Relaxed point defects in LaGaO3 (R-3c)

Each is one defect in a periodic cell, named by the atoms that it adds and removes. Nearby atoms may have rearranged, and its site needn't be the most stable one. Unless it was free, the lattice is the bulk crystal's, which may come from another functional.

La in place of one O atom (Ga12La13O35, charge -1), loosely relaxed in r2SCAN:
60
Lattice="-2.7654 1.5966 -8.9004 -5.5308 -6.3864 -4.4502 -8.2962 4.7898 0" pbc="T T T"
La -11.067 -3.165 -12.178
O -8.186 -3.317 -12.135
Ga -8.237 -1.621 -11.15
La -12.722 0.349 -10.581
O -8.21 0.235 -10.198
La -5.494 0.048 -10.086
La -8.315 -4.747 -9.995
O -6.772 -1.888 -10.03
O -9.517 2.659 -9.952
O -12.033 -2.035 -9.898
O -12.372 2.63 -9.858
O -9.324 -2.548 -9.762
La -10.297 -0.357 -9.512
Ga -5.915 -3.165 -8.876
Ga -8.189 1.712 -8.826
O -12.278 0.328 -8.01
O -4.43 0.927 -8.03
O -10.102 5 -8.035
O -7.341 -3.701 -7.754
La -13.75 -1.594 -7.83
La -11.265 2.949 -7.798
O -7.059 0.542 -7.705
O -9.667 1.025 -7.711
O -7.924 3.205 -7.636
O -10.63 -1.802 -7.496
O -5.467 -1.777 -7.542
La -8.204 -1.557 -7.512
Ga -5.498 0.027 -6.684
Ga -11.051 -0.055 -6.624
Ga -8.819 4.696 -6.644
O -9.755 3.323 -5.757
O -11.642 1.55 -5.687
O -5.651 1.733 -5.716
O -6.722 -5.268 -5.626
O -8.49 -3.093 -5.55
O -3.994 -0.456 -5.594
La -8.189 1.611 -5.566
La -5.724 -3.15 -5.515
O -12.299 -1.047 -5.506
O -9.484 -0.362 -5.512
O -6.778 -0.886 -5.373
Ga -2.832 -1.593 -4.503
Ga -8.362 -1.547 -4.358
Ga -5.468 3.134 -4.371
O -10.065 -2.166 -3.719
La -11.29 0.215 -3.657
O -4.387 -2.249 -3.541
O -9.867 2.093 -3.463
O -7.092 2.519 -3.481
O -2.467 -0.058 -3.335
La -5.616 -0.031 -3.309
O -4.395 1.969 -3.27
O -7.088 -2.669 -3.223
O -8.035 -0.089 -3.122
Ga -8.325 1.628 -2.233
Ga -2.81 1.566 -2.193
O -8.577 3.405 -1.482
La -5.567 3.137 -1.059
O -3.872 0.703 -0.901
Ga -0.073 -0.068 -0.067

La in place of one O atom (Ga12La13O35, charge -3), loosely relaxed in r2SCAN:
60
Lattice="-2.7654 1.5966 -8.9004 -5.5308 -6.3864 -4.4502 -8.2962 4.7898 0" pbc="T T T"
O -8.236 -3.336 -12.097
La -11.061 -3.161 -12.147
Ga -8.263 -1.635 -11.144
La -12.546 0.417 -10.628
O -8.252 0.33 -10.265
La -8.255 -4.805 -10.033
La -5.546 0.084 -10.036
O -12.058 -2.107 -9.91
O -12.455 2.723 -9.936
O -9.595 2.713 -9.916
O -9.361 -2.665 -9.782
O -6.95 -1.767 -9.802
La -10.253 -0.462 -9.409
Ga -5.894 -3.162 -9.026
Ga -8.222 1.718 -8.828
O -12.238 0.325 -8.038
O -4.413 0.886 -7.975
O -10.075 5.042 -8.033
La -13.782 -1.533 -7.851
O -7.189 -3.94 -7.792
La -11.253 2.982 -7.835
O -7.067 0.541 -7.723
O -9.672 1.112 -7.682
O -5.426 -1.788 -7.578
O -7.939 3.229 -7.627
O -10.605 -1.834 -7.456
La -8.088 -1.692 -7.485
Ga -5.525 -0.005 -6.672
Ga -8.723 4.798 -6.651
Ga -11.018 -0.033 -6.627
O -11.562 1.624 -5.758
O -5.722 1.666 -5.672
O -9.737 3.498 -5.712
La -5.676 -3.227 -5.565
O -12.351 -1 -5.558
La -8.238 1.652 -5.562
O -6.786 -5.311 -5.54
O -8.467 -3.147 -5.54
O -4.029 -0.468 -5.541
O -9.458 -0.35 -5.539
O -6.748 -0.951 -5.384
Ga -2.835 -1.614 -4.505
Ga -8.335 -1.536 -4.397
Ga -5.474 3.096 -4.368
O -10.024 -2.155 -3.775
La -11.338 0.184 -3.678
O -4.368 -2.335 -3.514
O -9.835 2.085 -3.546
La -5.593 -0.057 -3.368
O -7.084 2.583 -3.446
O -2.566 -0.138 -3.241
O -7.998 0.01 -3.242
O -4.392 1.964 -3.247
O -7.144 -2.639 -3.144
Ga -8.335 1.678 -2.268
Ga -2.822 1.541 -2.178
O -8.621 3.427 -1.479
La -5.553 3.131 -1.069
O -3.911 0.747 -0.861
Ga -0.086 -0.076 -0.064

La in place of one O atom (Ga12La13O35, charge +2, atomic moments summing to 0.8 μB), loosely relaxed in r2SCAN:
60
Lattice="-2.7654 1.5966 -8.9004 -5.5308 -6.3864 -4.4502 -8.2962 4.7898 0" pbc="T T T"
O -7.745 -3.131 -12.296
La -11.106 -3.113 -12.209
O -12.482 -0.366 -12.15
Ga -8.203 -1.619 -11.113
La -14.21 0.554 -11.048
O -9.581 -2.621 -10.113
O -12.248 -2.486 -10.086
La -10.946 -0.11 -10.051
O -12.331 2.001 -10.111
O -9.511 2.556 -10.054
O -8.484 -0.04 -9.991
La -5.522 -0.024 -9.908
O -6.819 -2.171 -9.848
Ga -8.284 1.575 -8.888
Ga -2.767 1.59 -8.821
Ga -5.525 -3.111 -8.614
O -12.644 0.236 -8.201
O -10.703 -1.592 -7.923
O -9.845 0.955 -7.904
La -8.328 -1.564 -7.784
O -5.089 -1.493 -7.836
La -10.975 3.105 -7.78
O -8.075 3.188 -7.784
O -9.885 5.29 -7.754
O -6.987 0.593 -7.744
O -4.307 1.232 -7.651
O -7.004 -3.555 -7.487
Ga -11.185 -0.087 -6.927
Ga -5.426 -0.031 -6.661
Ga -8.294 -4.73 -6.56
Ga -8.508 4.309 -6.205
O -11.756 1.476 -5.978
O -12.302 -1.171 -5.669
O -9.503 -0.555 -5.723
La -7.916 1.404 -5.671
O -6.789 -1.03 -5.631
O -3.896 -0.567 -5.624
O -9.702 2.953 -5.552
O -6.765 -5.385 -5.5
O -8.632 -3.239 -5.352
La -5.694 -3.162 -5.409
La -3.103 1.662 -5.401
O -5.6 1.428 -5.312
Ga -8.289 -1.548 -4.438
Ga -2.77 -1.306 -4.336
Ga -5.557 3.171 -4.333
La -10.722 0.689 -4.167
O -7.997 0.183 -3.521
O -4.193 -2.103 -3.353
O -2.437 0.263 -3.433
O -6.954 -2.548 -3.322
La -5.544 0.025 -3.17
O -4.242 2.242 -3.245
O -7.018 2.679 -3.167
O -9.845 2.492 -3.063
La -8.329 4.675 -3.094
Ga -8.313 1.584 -2.147
O -3.995 0.51 -1.115
O -8.613 3.103 -0.916
La -5.56 3.178 -0.947

La in place of one O atom (Ga12La13O35, charge +4, atomic moments summing to 0.8 μB), loosely relaxed in r2SCAN:
60
Lattice="-2.7654 1.5966 -8.9004 -5.5308 -6.3864 -4.4502 -8.2962 4.7898 0" pbc="T T T"
Ga -16.512 -0.013 -13.265
La -10.924 -3.256 -12.349
O -12.551 -0.508 -12.04
O -7.769 -3.468 -11.858
Ga -8.214 -1.69 -11.088
La -14.324 0.2 -10.294
O -8.513 0.024 -10.176
O -12.493 2.089 -10.174
La -5.557 0.029 -10.057
O -9.697 -2.506 -10.039
La -10.909 -0.029 -10.044
O -9.566 2.641 -9.927
O -6.787 -2.106 -9.767
O -12.535 -1.962 -9.84
Ga -11.215 -3.096 -8.91
Ga -8.242 1.488 -8.941
Ga -5.42 -2.819 -8.576
O -12.623 0.455 -8.092
O -6.962 0.343 -7.955
O -9.531 5.232 -8.03
O -9.785 0.918 -7.873
O -6.987 -3.816 -7.842
La -10.866 3.227 -7.821
O -10.818 -1.636 -7.729
La -8.369 -1.619 -7.742
O -4.187 1.02 -7.669
O -7.832 2.806 -7.638
O -4.919 -1.56 -7.469
Ga -8.12 4.389 -6.94
Ga -11.128 0.034 -6.812
Ga -5.589 0.011 -6.664
Ga -8.264 -4.774 -6.638
O -11.281 1.735 -5.76
La -11.072 -3.16 -5.723
O -9.679 4.136 -5.701
O -8.643 -3.171 -5.571
O -6.89 -1.001 -5.629
O -12.374 -0.877 -5.593
O -9.585 -0.552 -5.562
La -8.225 1.477 -5.55
O -5.837 1.705 -5.642
La -5.51 -3.091 -5.46
O -6.746 -5.26 -5.389
La -3.377 1.593 -5.369
O -4.252 -0.516 -5.244
Ga -2.736 -1.479 -4.49
Ga -8.305 -1.63 -4.435
La -10.921 0.29 -3.757
O -9.628 2.275 -3.565
O -6.912 -2.724 -3.459
O -4.132 -2.39 -3.346
O -7.99 -0.043 -3.316
O -4.316 2.163 -3.337
O -7.012 2.581 -3.279
La -5.568 -0.038 -3.231
O -2.476 -0.035 -3.207
La -8.336 4.703 -3.152
Ga -8.309 1.564 -2.206
O -3.993 0.571 -1.108
O -8.628 3.193 -1.106

La in place of one O atom (Ga12La13O35, charge -2, atomic moments summing to 0.7 μB), loosely relaxed in r2SCAN:
60
Lattice="-2.7654 1.5966 -8.9004 -5.5308 -6.3864 -4.4502 -8.2962 4.7898 0" pbc="T T T"
La -11.074 -3.173 -12.153
O -8.174 -3.344 -12.097
Ga -8.237 -1.644 -11.145
La -12.626 0.4 -10.611
O -8.254 0.327 -10.274
La -8.271 -4.792 -10.017
La -5.536 0.086 -10.041
O -12.068 -2.069 -9.898
O -12.453 2.704 -9.915
O -9.59 2.707 -9.909
O -9.376 -2.637 -9.814
O -6.947 -1.762 -9.783
La -10.269 -0.425 -9.461
Ga -5.903 -3.135 -8.972
Ga -8.221 1.712 -8.832
O -10.07 5.024 -8.055
O -12.273 0.337 -8.03
O -4.403 0.894 -7.972
O -7.196 -3.87 -7.752
La -13.771 -1.565 -7.849
La -11.252 2.972 -7.835
O -7.061 0.53 -7.741
O -9.676 1.068 -7.693
O -7.94 3.202 -7.62
O -10.615 -1.816 -7.486
O -5.428 -1.796 -7.539
La -8.142 -1.645 -7.511
Ga -5.521 0.004 -6.673
Ga -8.75 4.759 -6.668
Ga -11.032 -0.04 -6.641
O -11.592 1.597 -5.732
O -5.724 1.687 -5.69
O -9.751 3.459 -5.728
O -8.473 -3.117 -5.569
La -8.231 1.641 -5.565
O -6.78 -5.28 -5.519
La -5.688 -3.2 -5.544
O -12.334 -1.008 -5.547
O -4.035 -0.465 -5.526
O -9.481 -0.36 -5.519
O -6.765 -0.93 -5.391
Ga -2.827 -1.611 -4.496
Ga -8.337 -1.545 -4.385
Ga -5.48 3.111 -4.381
O -10.012 -2.191 -3.743
La -11.287 0.184 -3.686
O -4.344 -2.332 -3.504
O -9.822 2.074 -3.539
La -5.591 -0.034 -3.361
O -7.074 2.551 -3.445
O -2.525 -0.115 -3.255
O -4.364 1.979 -3.287
O -7.089 -2.676 -3.216
O -7.998 -0.04 -3.188
Ga -8.336 1.659 -2.251
Ga -2.812 1.555 -2.179
O -8.619 3.43 -1.488
La -5.555 3.137 -1.079
O -3.919 0.758 -0.879
Ga -0.079 -0.074 -0.064

Ga in place of one O atom (Ga13La12O35, charge +1), loosely relaxed in r2SCAN:
60
Lattice="-2.7654 1.5966 -8.9004 -5.5308 -6.3864 -4.4502 -8.2962 4.7898 0" pbc="T T T"
Ga -8.261 -4.772 -13.288
O -12.671 -0.603 -12.27
O -7.965 -3.236 -12.085
Ga -8.284 -1.518 -11.189
O -8.618 0.204 -10.248
La -10.982 -0.027 -10.05
O -9.368 2.77 -10.057
O -12.2 -2.151 -10.036
O -6.787 -1.564 -9.96
La -5.482 0.338 -10.027
O -9.451 -2.488 -9.898
O -11.916 2.242 -9.768
Ga -5.399 -2.538 -9.255
Ga -14.105 0.131 -9.301
Ga -11.035 -3.195 -8.892
Ga -8.31 1.612 -8.927
O -7.197 -3.859 -8.057
O -12.731 0.164 -7.878
O -9.891 0.919 -7.921
O -4.363 1.087 -7.891
La -8.304 -1.602 -7.82
O -7.107 0.518 -7.808
La -5.594 3.226 -7.764
O -5.191 -1.647 -7.656
O -8.061 3.136 -7.691
La -10.943 3.181 -7.73
O -10.756 -1.767 -7.616
O -9.89 5.333 -7.616
Ga -8.272 -4.777 -6.754
Ga -11.101 -0.075 -6.73
Ga -5.521 0.004 -6.713
Ga -8.353 4.708 -6.539
La -5.56 -3.175 -5.654
O -8.5 -3.086 -5.737
O -11.441 1.544 -5.697
O -5.696 1.675 -5.697
O -6.701 -5.306 -5.602
O -3.934 -0.518 -5.627
La -8.226 1.509 -5.6
La -2.998 1.611 -5.633
La -10.947 -3.225 -5.52
O -6.72 -0.95 -5.492
O -9.522 -0.506 -5.545
O -9.508 3.466 -5.525
O -12.229 -1.104 -5.448
Ga -8.286 -1.606 -4.463
Ga -11.072 3.132 -4.46
O -4.422 -2.187 -3.591
La -11.054 -0.015 -3.522
O -7.08 2.439 -3.496
O -7.118 -2.746 -3.382
La -5.562 -0.014 -3.39
O -4.338 2.045 -3.369
O -2.499 -0.12 -3.251
O -8.027 -0.126 -3.228
O -9.882 2.05 -3.236
La -8.251 4.432 -3.127
Ga -8.223 1.533 -2.211
O -8.521 3.215 -1.093
O -3.921 0.741 -0.973

Ga in place of one O atom (Ga13La12O35, charge +3), loosely relaxed in r2SCAN:
60
Lattice="-2.7654 1.5966 -8.9004 -5.5308 -6.3864 -4.4502 -8.2962 4.7898 0" pbc="T T T"
La -11.038 -3.172 -12.281
O -7.965 -3.224 -12.225
O -12.663 -0.542 -12.206
Ga -8.227 -1.622 -11.187
La -10.633 -0.003 -10.138
O -8.369 0.072 -10.146
O -12.449 1.764 -10.089
La -8.392 -4.71 -10.014
O -9.576 -2.512 -10.031
O -6.745 -2.081 -10.035
La -5.643 0.105 -10.037
O -12.412 -1.818 -9.867
O -9.626 2.608 -9.929
Ga -13.378 -0.071 -9.732
Ga -11.092 -3.134 -8.891
Ga -8.258 1.603 -8.9
Ga -2.79 1.572 -8.864
Ga -5.665 -2.858 -8.733
O -12.758 0.388 -7.913
O -7.039 0.5 -7.852
O -9.823 0.925 -7.862
O -7.113 -3.616 -7.787
La -11.023 3.14 -7.775
O -9.878 5.272 -7.788
O -10.75 -1.667 -7.696
La -8.374 -1.54 -7.695
O -5.085 -1.493 -7.72
O -4.307 1.156 -7.749
O -7.946 3.088 -7.738
Ga -8.386 4.616 -6.824
Ga -8.3 -4.75 -6.693
Ga -11.136 -0.038 -6.73
Ga -5.539 0.083 -6.672
O -11.456 1.599 -5.7
O -6.782 -5.314 -5.551
O -8.625 -3.141 -5.584
O -12.342 -1.129 -5.578
O -6.786 -0.998 -5.581
La -8.306 1.548 -5.554
O -5.902 1.761 -5.637
O -9.561 3.657 -5.606
La -5.584 -3.161 -5.523
O -9.584 -0.501 -5.516
O -4.025 -0.388 -5.497
Ga -2.79 -1.579 -4.498
Ga -8.328 -1.584 -4.44
La -11.073 0.037 -3.482
O -7.026 -2.657 -3.393
O -4.291 -2.176 -3.449
La -5.465 0.033 -3.404
O -9.811 2.092 -3.391
O -4.261 2.129 -3.436
O -7.939 -0.044 -3.305
O -2.468 -0.023 -3.295
O -7.039 2.589 -3.298
La -8.387 4.54 -3.068
Ga -8.333 1.505 -2.222
La -5.525 3.153 -1.167
O -4.031 0.66 -1.12
O -8.717 3.075 -1.074

Ga in place of one O atom (Ga13La12O35, charge +5), loosely relaxed in r2SCAN:
60
Lattice="-2.7654 1.5966 -8.9004 -5.5308 -6.3864 -4.4502 -8.2962 4.7898 0" pbc="T T T"
O -12.747 -0.63 -12.451
La -11.071 -3.173 -12.225
O -8.026 -3.324 -12.09
Ga -8.203 -1.647 -11.178
La -10.488 0.063 -10.271
O -8.213 0.19 -10.263
O -6.652 -2.037 -10.125
O -12.119 -1.856 -10.091
O -12.742 1.288 -10.109
La -8.433 -4.697 -10.006
O -9.617 2.61 -9.999
O -9.449 -2.383 -9.88
La -5.718 0.166 -9.857
Ga -12.994 -0.4 -9.384
Ga -11.06 -3.097 -8.912
Ga -5.746 -2.956 -8.813
Ga -8.301 1.641 -8.848
Ga -2.794 1.571 -8.78
O -7.173 -3.821 -8.006
O -9.896 0.819 -8.022
O -4.4 1.052 -7.865
La -11.094 3.082 -7.861
O -7.103 0.511 -7.77
O -9.981 5.157 -7.801
La -8.399 -1.559 -7.745
O -5.207 -1.628 -7.697
O -12.824 0.303 -7.701
O -10.801 -1.718 -7.614
O -8.267 2.965 -7.41
Ga -8.365 4.724 -6.974
Ga -8.354 -4.742 -6.672
Ga -11.108 -0.054 -6.718
Ga -5.511 0.035 -6.676
O -8.463 -3.038 -5.753
O -11.299 1.676 -5.792
La -11.026 -3.2 -5.688
O -5.721 1.765 -5.663
La -5.61 -3.188 -5.577
O -9.534 -0.493 -5.562
O -3.859 -0.481 -5.604
O -6.813 -5.351 -5.538
La -8.196 1.463 -5.542
O -12.343 -1.097 -5.45
O -6.69 -0.879 -5.445
O -9.08 5.21 -5.283
Ga -8.309 -1.597 -4.498
Ga -2.919 -1.659 -4.43
O -4.428 -2.35 -3.622
O -9.757 2.19 -3.596
La -11.058 0.044 -3.519
La -5.429 0.013 -3.452
O -7.07 -2.681 -3.398
O -4.323 2.118 -3.371
O -7.083 2.651 -3.435
O -8.061 -0.031 -3.284
O -2.74 -0.157 -3.12
La -8.609 4.539 -2.89
Ga -8.214 1.6 -2.343
O -8.806 2.915 -1.101
O -4.047 0.904 -0.845

Ga in place of one O atom (Ga13La12O35, charge -1), loosely relaxed in r2SCAN:
60
Lattice="-2.7654 1.5966 -8.9004 -5.5308 -6.3864 -4.4502 -8.2962 4.7898 0" pbc="T T T"
Ga -16.543 0.027 -13.285
O -12.571 -0.645 -12.405
La -11.071 -3.17 -12.265
O -7.891 -3.227 -12.096
Ga -8.268 -1.548 -11.132
O -8.699 0.16 -10.201
O -12.126 -2.292 -10.134
La -11.093 -0.007 -10.07
La -5.46 0.17 -10.06
O -9.461 2.743 -10.013
O -9.458 -2.56 -9.928
O -12.153 2.29 -9.875
O -6.854 -1.649 -9.827
Ga -14.031 -0.023 -9.731
Ga -8.292 1.582 -8.953
Ga -5.675 -2.81 -8.933
O -12.635 0.281 -7.996
O -9.864 0.967 -7.886
La -8.375 -1.511 -7.768
O -7.07 0.533 -7.813
O -4.306 1.092 -7.815
O -7.98 3.116 -7.801
La -11.003 3.162 -7.804
O -9.832 5.273 -7.78
O -10.794 -1.73 -7.666
O -5.099 -1.594 -7.659
O -7.102 -3.437 -7.568
Ga -8.249 -4.736 -6.7
Ga -11.116 -0.021 -6.727
Ga -5.517 0 -6.696
Ga -8.259 4.63 -6.687
O -11.486 1.584 -5.689
O -9.553 3.437 -5.67
O -8.644 -3.207 -5.564
La -5.562 -3.158 -5.586
O -9.527 -0.479 -5.57
La -8.217 1.541 -5.581
O -5.749 1.568 -5.6
O -6.722 -5.299 -5.532
La -11.022 -3.18 -5.529
O -12.258 -1.039 -5.499
O -6.773 -1.003 -5.536
O -3.985 -0.508 -5.527
La -2.944 1.603 -5.527
Ga -8.284 -1.624 -4.478
Ga -11.055 3.159 -4.49
Ga -5.5 3.167 -4.449
O -7.018 -2.739 -3.421
O -4.298 -2.12 -3.394
La -10.987 -0.037 -3.418
O -9.829 2.089 -3.357
O -4.28 2.065 -3.385
O -7.072 2.496 -3.438
O -8.029 -0.091 -3.259
La -5.54 -0.016 -3.337
O -2.427 -0.032 -3.283
La -8.252 4.596 -3.167
Ga -8.272 1.574 -2.205
O -3.961 0.586 -1.109
O -8.555 3.255 -1.132

Ga in place of one O atom (Ga13La12O35, charge -3), loosely relaxed in r2SCAN:
60
Lattice="-2.7654 1.5966 -8.9004 -5.5308 -6.3864 -4.4502 -8.2962 4.7898 0" pbc="T T T"
Ga -16.549 -0.018 -13.331
O -12.582 -0.637 -12.456
La -11.03 -3.156 -12.268
O -7.988 -3.178 -12.219
Ga -8.267 -1.558 -11.1
O -12.101 -2.332 -10.203
O -8.695 0.121 -10.115
La -5.452 0.089 -10.053
O -9.411 2.733 -10.093
Ga -14.14 0.007 -10.024
La -11.18 -0.005 -10.019
O -9.446 -2.594 -9.919
O -6.814 -1.761 -9.846
O -12.093 2.343 -9.817
Ga -5.58 -3.004 -8.854
Ga -8.29 1.586 -8.942
O -9.867 5.05 -8.04
O -10.848 -1.618 -7.768
La -8.346 -1.544 -7.817
O -7.083 0.512 -7.785
O -9.821 1.03 -7.821
O -4.31 1.073 -7.819
La -11.074 3.094 -7.753
O -7.921 3.105 -7.824
La -13.756 -1.555 -7.718
O -5.195 -1.559 -7.713
O -7.111 -3.489 -7.569
O -12.555 0.636 -7.567
Ga -8.333 4.625 -6.767
Ga -8.254 -4.765 -6.689
Ga -5.532 -0.007 -6.682
Ga -11.039 0.013 -6.635
O -9.547 3.416 -5.676
O -6.7 -5.295 -5.564
La -11.026 -3.194 -5.554
La -5.507 -3.18 -5.551
O -3.993 -0.608 -5.569
O -9.451 -0.529 -5.642
La -8.222 1.558 -5.563
La -2.969 1.571 -5.557
O -8.622 -3.251 -5.536
O -12.202 -1.064 -5.467
O -6.745 -1.047 -5.51
O -5.784 1.517 -5.545
O -11.385 1.561 -5.466
Ga -8.276 -1.628 -4.475
Ga -5.516 3.174 -4.46
Ga -11.024 3.171 -4.442
O -7.104 2.601 -3.453
La -11.031 -0.029 -3.402
O -7.045 -2.685 -3.345
O -4.312 -2.074 -3.33
O -8.046 -0.047 -3.282
La -5.576 -0.015 -3.306
O -2.433 -0.004 -3.33
O -9.854 2.105 -3.287
O -4.328 2.107 -3.325
Ga -8.271 1.641 -2.21
O -8.609 3.331 -1.263
O -3.934 0.523 -1.117

Ga in place of one O atom (Ga13La12O35, charge +2, atomic moments summing to 0.8 μB), loosely relaxed in r2SCAN:
60
Lattice="-2.7654 1.5966 -8.9004 -5.5308 -6.3864 -4.4502 -8.2962 4.7898 0" pbc="T T T"
Ga -8.267 -4.775 -13.288
La -11.09 -3.172 -12.277
O -12.64 -0.608 -12.254
O -7.94 -3.234 -12.095
Ga -8.279 -1.528 -11.179
O -8.599 0.177 -10.24
La -10.978 -0.038 -10.062
La -5.53 0.269 -10.059
O -12.205 2.142 -9.965
O -9.518 -2.462 -9.94
O -12.31 -2.101 -9.948
O -6.78 -1.737 -9.942
O -9.518 2.743 -9.913
Ga -14.12 -0.002 -9.318
Ga -5.489 -2.607 -8.989
Ga -11.054 -3.183 -8.903
Ga -8.297 1.584 -8.931
O -7.066 -3.771 -8.053
O -12.722 0.275 -7.968
O -7.068 0.471 -7.87
O -9.867 0.891 -7.892
O -4.339 1.095 -7.856
La -8.372 -1.573 -7.794
La -10.936 3.162 -7.763
O -7.986 3.09 -7.717
O -9.841 5.306 -7.709
O -10.79 -1.758 -7.609
O -5.09 -1.618 -7.552
Ga -8.234 -4.77 -6.768
Ga -11.104 -0.054 -6.702
Ga -5.541 0.041 -6.689
Ga -8.315 4.663 -6.666
O -8.538 -3.091 -5.749
O -11.444 1.582 -5.698
O -5.76 1.727 -5.719
La -3.021 1.652 -5.66
O -6.727 -5.272 -5.557
La -5.543 -3.154 -5.564
La -8.248 1.54 -5.563
O -9.551 3.538 -5.643
La -10.97 -3.24 -5.533
O -12.269 -1.093 -5.491
O -6.751 -0.94 -5.516
O -9.548 -0.488 -5.502
O -3.998 -0.437 -5.5
Ga -8.284 -1.6 -4.471
Ga -11.046 3.188 -4.479
O -4.314 -2.173 -3.479
La -11.024 0.022 -3.467
O -4.243 2.061 -3.457
O -7.064 -2.745 -3.445
La -5.528 -0.001 -3.379
O -9.77 2.068 -3.392
O -6.996 2.421 -3.388
O -7.984 -0.137 -3.22
O -2.375 -0.098 -3.242
La -8.175 4.431 -3.064
Ga -8.262 1.502 -2.201
O -3.973 0.715 -1.07
O -8.593 3.178 -1.092

Ga in place of one O atom (Ga13La12O35, charge +4, atomic moments summing to 0.7 μB), loosely relaxed in r2SCAN:
60
Lattice="-2.7654 1.5966 -8.9004 -5.5308 -6.3864 -4.4502 -8.2962 4.7898 0" pbc="T T T"
La -11.029 -3.183 -12.296
O -8.014 -3.218 -12.243
O -12.699 -0.503 -12.136
Ga -8.218 -1.63 -11.196
La -10.543 0.012 -10.16
O -8.301 0.073 -10.163
O -6.726 -2.142 -10.088
O -12.5 1.687 -10.096
La -8.43 -4.696 -10.03
O -9.583 -2.48 -10.02
La -5.65 0.097 -10.014
O -12.444 -1.787 -9.853
O -9.63 2.591 -9.931
Ga -13.194 -0.063 -9.725
Ga -11.08 -3.133 -8.881
Ga -8.246 1.608 -8.89
Ga -2.794 1.57 -8.867
Ga -5.694 -2.87 -8.726
O -7.159 -3.686 -7.885
O -12.826 0.37 -7.884
O -9.825 0.915 -7.873
O -7.056 0.495 -7.831
O -4.332 1.134 -7.786
La -11.029 3.153 -7.767
O -10.751 -1.668 -7.688
La -8.38 -1.54 -7.674
O -5.097 -1.511 -7.723
O -7.962 3.081 -7.717
O -9.9 5.322 -7.698
Ga -8.389 4.605 -6.828
Ga -8.311 -4.758 -6.693
Ga -11.134 -0.042 -6.733
Ga -5.544 0.078 -6.677
O -11.432 1.609 -5.724
O -5.877 1.786 -5.65
O -6.784 -5.323 -5.574
O -8.617 -3.121 -5.588
O -12.337 -1.132 -5.568
O -6.777 -0.988 -5.573
La -5.586 -3.164 -5.526
O -9.584 -0.501 -5.506
O -4.017 -0.393 -5.516
La -8.29 1.546 -5.549
O -9.528 3.722 -5.541
Ga -2.79 -1.577 -4.499
Ga -8.323 -1.568 -4.439
O -4.3 -2.22 -3.495
La -11.092 0.072 -3.508
O -7.033 -2.642 -3.39
La -5.439 0.023 -3.431
O -9.805 2.1 -3.369
O -4.28 2.13 -3.418
O -2.531 -0.06 -3.257
O -7.926 -0.037 -3.301
O -7.038 2.613 -3.311
La -8.43 4.548 -3.081
Ga -8.292 1.532 -2.25
La -5.523 3.148 -1.192
O -4.023 0.683 -1.083
O -8.692 3.056 -1.053

Ga in place of one O atom (Ga13La12O35, charge -2, atomic moments summing to 0.7 μB), loosely relaxed in r2SCAN:
60
Lattice="-2.7654 1.5966 -8.9004 -5.5308 -6.3864 -4.4502 -8.2962 4.7898 0" pbc="T T T"
Ga -16.552 -0.009 -13.32
O -12.545 -0.628 -12.398
La -11.032 -3.153 -12.257
O -7.924 -3.202 -12.179
Ga -8.264 -1.563 -11.106
O -12.16 -2.274 -10.136
O -8.733 0.109 -10.119
La -5.463 0.093 -10.058
O -9.484 -2.603 -9.968
Ga -14.151 -0.005 -9.98
La -11.163 0.015 -10.036
O -9.447 2.731 -10.046
O -12.134 2.315 -9.865
O -6.841 -1.764 -9.818
Ga -8.287 1.582 -8.944
Ga -5.604 -2.966 -8.841
O -9.844 5.103 -8.006
La -8.352 -1.534 -7.8
O -7.064 0.513 -7.816
O -9.803 1.024 -7.806
O -4.293 1.084 -7.793
La -11.045 3.107 -7.789
O -7.902 3.109 -7.828
La -13.758 -1.612 -7.683
O -10.81 -1.642 -7.747
O -5.147 -1.562 -7.694
O -12.545 0.561 -7.695
O -7.094 -3.469 -7.531
Ga -8.318 4.614 -6.763
Ga -8.255 -4.762 -6.688
Ga -11.056 0.01 -6.658
Ga -5.534 0 -6.688
O -9.566 3.414 -5.712
La -5.527 -3.173 -5.558
O -9.493 -0.516 -5.596
La -8.224 1.552 -5.564
O -5.782 1.552 -5.572
O -6.724 -5.294 -5.524
O -8.654 -3.253 -5.53
La -11.034 -3.195 -5.549
O -12.235 -1.06 -5.499
O -6.773 -1.032 -5.547
O -4.019 -0.569 -5.519
O -11.432 1.57 -5.512
La -2.989 1.573 -5.545
Ga -8.273 -1.63 -4.477
Ga -11.029 3.175 -4.458
Ga -5.519 3.184 -4.458
O -7.002 -2.701 -3.399
La -11 -0.014 -3.437
O -4.297 2.093 -3.366
O -7.075 2.588 -3.42
O -4.277 -2.077 -3.3
O -8.017 -0.056 -3.28
La -5.558 -0.016 -3.308
O -2.402 -0.01 -3.319
O -9.822 2.099 -3.341
Ga -8.269 1.622 -2.217
O -3.968 0.512 -1.156
O -8.612 3.309 -1.238
